Relaxed surfaces of Y4N3 (R-3m)

Miller indices refer to the conventional cell with roughly a = 3.4 Å, c = 34.2 Å. A slab's termination, or an adsorbate's site, needn't be the most stable one. Unless it was free, the lattice is the bulk crystal's, which may come from another functional.

A (0001) slab (3 N and 4 Y atoms), relaxed in PBEsol:
7
Lattice="3.4578 0 0 -1.7289 2.9946 0 0 0 23.4468" pbc="T T F"
Y 0 0 7.659
N 1.729 0.998 8.839
Y 0 1.996 10.38
N 0 0 11.723
Y 1.729 0.998 13.067
N 0 1.996 14.608
Y 0 0 15.787

A (0 1 -1 11) slab (15 N and 20 Y atoms), relaxed in PBEsol:
35
Lattice="3.4578 0 0 1.7289 15.84 0 0 0 25.264" pbc="T T F"
Y 1.729 6.113 7.637
N 3.458 7.529 7.893
Y 1.729 9.31 8.262
N 3.458 10.946 8.479
Y 1.729 12.531 8.725
Y 3.458 0.033 8.925
N 3.458 14.407 8.944
Y 3.458 3.833 9.711
N 1.729 5.401 9.821
Y 3.458 7.203 10.298
N 1.729 8.854 10.516
Y 3.458 10.537 10.838
N 1.729 12.304 11.051
Y 3.458 13.894 11.21
Y 1.729 1.735 11.842
N 3.458 3.323 11.987
Y 1.729 5.091 12.355
N 3.458 6.77 12.632
Y 1.729 8.449 12.909
N 3.458 10.217 13.277
Y 1.729 11.805 13.422
Y 1.729 15.486 14.054
N 1.729 1.236 14.213
Y 3.458 3.003 14.426
N 1.729 4.686 14.748
Y 3.458 6.337 14.966
N 1.729 8.139 15.443
Y 3.458 9.707 15.553
Y 3.458 13.507 16.339
N 1.729 14.973 16.32
Y 1.729 1.009 16.539
N 3.458 2.594 16.785
Y 1.729 4.23 17.002
N 3.458 6.011 17.371
Y 1.729 7.427 17.627

A (01-18) slab (15 N and 20 Y atoms), relaxed in PBEsol:
35
Lattice="3.4578 0 0 0 13.9323 0 0 0 25.3538" pbc="T T F"
Y 0 3.241 7.63
N 1.729 1.799 7.849
Y 0 7.279 7.836
N 1.729 8.755 7.871
Y 0 10.563 7.937
N 1.729 12.234 7.901
Y 0 13.839 7.906
N 0 7.006 10.136
N 0 0.045 10.232
Y 1.729 1.65 10.175
N 0 10.492 10.236
Y 1.729 5.455 10.256
Y 1.729 8.828 10.286
Y 1.729 12.194 10.285
N 1.729 5.29 12.604
Y 0 13.84 12.62
Y 0 3.726 12.734
Y 0 7.095 12.678
N 1.729 8.783 12.677
Y 0 10.471 12.676
N 1.729 12.277 12.75
N 0 3.589 15.122
Y 1.729 5.372 15.068
N 0 7.075 15.118
Y 1.729 8.738 15.068
Y 1.729 12.111 15.098
Y 1.729 1.984 15.179
N 0 10.561 15.218
Y 0 3.728 17.448
Y 0 7.003 17.417
N 1.729 1.835 17.505
N 1.729 5.333 17.452
N 1.729 8.812 17.483
Y 0 10.287 17.518
Y 0 0.393 17.724

A (01-15) slab (12 N and 16 Y atoms), relaxed in PBEsol:
28
Lattice="3.4578 0 0 1.7289 12.46 0 0 0 25.756" pbc="T T F"
Y 3.458 3.485 7.595
N 1.729 2.165 8.099
Y 3.458 0.371 8.575
N 3.458 11.269 8.891
Y 1.729 9.64 9.23
N 3.458 7.888 9.537
Y 1.729 6.415 9.726
Y 1.729 2.571 10.43
N 3.458 1 10.835
Y 3.458 11.719 11.215
N 1.729 10.045 11.503
Y 3.458 8.414 11.863
N 1.729 6.606 12.124
Y 3.458 5.127 12.557
Y 3.458 1.336 13.199
N 3.458 12.316 13.632
Y 1.729 10.508 13.893
N 3.458 8.878 14.253
Y 1.729 7.203 14.541
N 3.458 5.463 14.921
Y 1.729 3.891 15.326
Y 1.729 0.048 16.03
N 1.729 11.035 16.219
Y 3.458 9.282 16.526
N 1.729 7.653 16.865
Y 3.458 6.091 17.181
N 1.729 4.298 17.657
Y 3.458 2.978 18.161
